Relaxed surfaces of Hf4N3 (R-3m)

Miller indices refer to the conventional cell with roughly a = 3.2 Å, c = 31.1 Å. A slab's termination, or an adsorbate's site, needn't be the most stable one. Unless it was free, the lattice is the bulk crystal's, which may come from another functional.

A (1 0 -1 13) slab (24 Hf and 18 N atoms), relaxed in r2SCAN:
42
Lattice="3.2121 0 0 -1.6061 15.8978 0 0 0 26.3666" pbc="T T F"
Hf 0 2.447 7.682
N 1.606 0.893 7.871
Hf 1.606 15.364 8.445
N 0 13.794 8.676
Hf 1.606 12.282 9.185
Hf 1.606 4.659 9.279
N 0 10.718 9.356
N 0 3.116 9.734
Hf 1.606 9.255 9.788
Hf 1.606 1.583 10.098
N 1.606 15.885 10.526
Hf 0 14.327 10.955
Hf 0 6.772 11.063
N 1.606 12.811 11.258
N 1.606 5.196 11.499
Hf 0 11.259 11.655
Hf 0 3.691 11.829
N 1.606 2.126 12.322
Hf 0 0.543 12.726
Hf 1.606 8.862 12.877
N 0 14.936 13.104
N 0 7.289 13.262
Hf 1.606 13.363 13.49
Hf 1.606 5.785 13.641
N 0 4.202 14.045
Hf 1.606 2.637 14.538
Hf 0 10.967 14.712
N 0 1.131 14.868
N 1.606 9.415 15.109
Hf 0 15.454 15.304
Hf 0 7.898 15.411
N 1.606 6.34 15.841
Hf 0 4.745 16.268
N 1.606 3.212 16.633
Hf 1.606 12.971 16.578
N 0 11.508 17.01
Hf 0 1.668 17.088
Hf 1.606 9.943 17.182
N 0 8.432 17.691
Hf 1.606 6.862 17.921
N 0 5.435 18.496
Hf 1.606 3.881 18.685

A (1 0 -1 16) slab (28 Hf and 21 N atoms), relaxed in r2SCAN:
49
Lattice="3.2121 0 0 0 18.0982 0 0 0 27.779" pbc="T T F"
Hf 0 2.137 7.711
N 1.606 0.615 8.058
Hf 0 17.347 8.763
Hf 1.606 4.482 9.109
N 1.606 15.812 9.142
N 0 3.016 9.687
Hf 0 14.362 9.798
N 1.606 12.817 10.126
Hf 1.606 1.534 10.204
Hf 0 6.813 10.64
Hf 0 11.407 10.695
N 0 18.082 10.777
N 1.606 5.282 11.233
Hf 1.606 16.575 11.357
Hf 0 3.816 11.716
N 0 15.097 11.809
Hf 1.606 9.071 12.22
N 1.606 2.307 12.36
Hf 1.606 13.597 12.355
N 0 7.546 12.794
Hf 0 0.764 12.911
Hf 1.606 6.098 13.275
N 1.606 17.406 13.43
Hf 0 11.34 13.807
N 0 4.561 13.889
Hf 0 15.879 13.972
N 1.606 9.814 14.349
Hf 1.606 3.023 14.504
Hf 0 8.357 14.868
N 0 1.575 14.985
N 1.606 6.815 15.419
Hf 1.606 13.623 15.424
Hf 1.606 0.051 15.559
N 0 12.122 15.97
Hf 0 5.306 16.063
Hf 1.606 10.645 16.422
N 1.606 3.839 16.546
N 0 9.137 17.002
Hf 0 2.309 17.139
Hf 0 15.813 17.084
Hf 1.606 7.588 17.575
N 1.606 14.402 17.653
Hf 0 12.858 17.981
N 0 6.106 18.092
N 1.606 11.408 18.637
Hf 1.606 4.639 18.67
Hf 0 9.872 19.016
N 1.606 8.507 19.721
Hf 0 6.984 20.068

A (1 0 -1 19) slab (32 Hf and 24 N atoms), relaxed in r2SCAN:
56
Lattice="3.2121 0 0 -1.6061 20.4407 0 0 0 28.7886" pbc="T T F"
Hf 0 1.903 7.729
N 1.606 0.413 8.2
Hf 1.606 4.326 8.952
Hf 1.606 19.543 9.002
N 0 18.044 9.495
N 0 2.916 9.645
Hf 1.606 1.484 10.269
Hf 0 6.744 10.329
Hf 1.606 16.646 10.257
N 0 15.134 10.7
N 1.606 5.297 11.01
N 1.606 20.428 10.955
Hf 1.606 13.771 11.375
Hf 0 3.879 11.61
Hf 0 18.973 11.647
Hf 1.606 9.19 11.676
N 1.606 17.533 12.206
N 1.606 2.42 12.361
N 0 7.697 12.374
Hf 0 16.08 12.865
Hf 0 0.932 13.025
Hf 1.606 6.286 12.979
Hf 0 11.563 13.071
N 0 4.799 13.713
N 0 19.959 13.651
N 1.606 10.085 13.763
Hf 0 8.677 14.345
Hf 1.606 18.482 14.304
Hf 1.606 3.311 14.443
Hf 1.606 13.947 14.484
N 0 1.903 15.025
N 1.606 7.189 15.076
N 0 12.469 15.138
Hf 1.606 0.425 15.718
Hf 0 5.702 15.809
Hf 1.606 11.056 15.763
Hf 0 16.348 15.924
N 1.606 4.291 16.414
N 0 9.568 16.428
N 1.606 14.895 16.582
Hf 0 2.798 17.113
Hf 0 13.456 17.141
Hf 1.606 8.109 17.178
Hf 1.606 18.658 17.414
N 0 6.691 17.779
N 1.606 12.001 17.833
N 0 17.295 18.089
Hf 1.606 5.244 18.46
Hf 0 10.504 18.52
Hf 1.606 15.783 18.531
N 1.606 9.072 19.143
N 0 14.385 19.293
Hf 0 7.662 19.837
Hf 1.606 12.886 19.787
N 0 11.575 20.589
Hf 1.606 10.085 21.059

A (0001) slab (8 Hf and 6 N atoms), relaxed in r2SCAN:
14
Lattice="3.2121 0 0 -1.6061 2.7818 0 0 0 33.18" pbc="T T F"
Hf 0 0 7.529
N 0 1.855 8.841
Hf 1.606 0.927 10.053
N 0 0 11.411
Hf 0 1.855 12.758
N 1.606 0.927 13.982
Hf 0 0 15.313
Hf 0 1.855 17.867
N 1.606 0.927 19.198
Hf 0 0 20.422
N 0 1.855 21.769
Hf 1.606 0.927 23.127
N 0 0 24.339
Hf 0 1.855 25.651
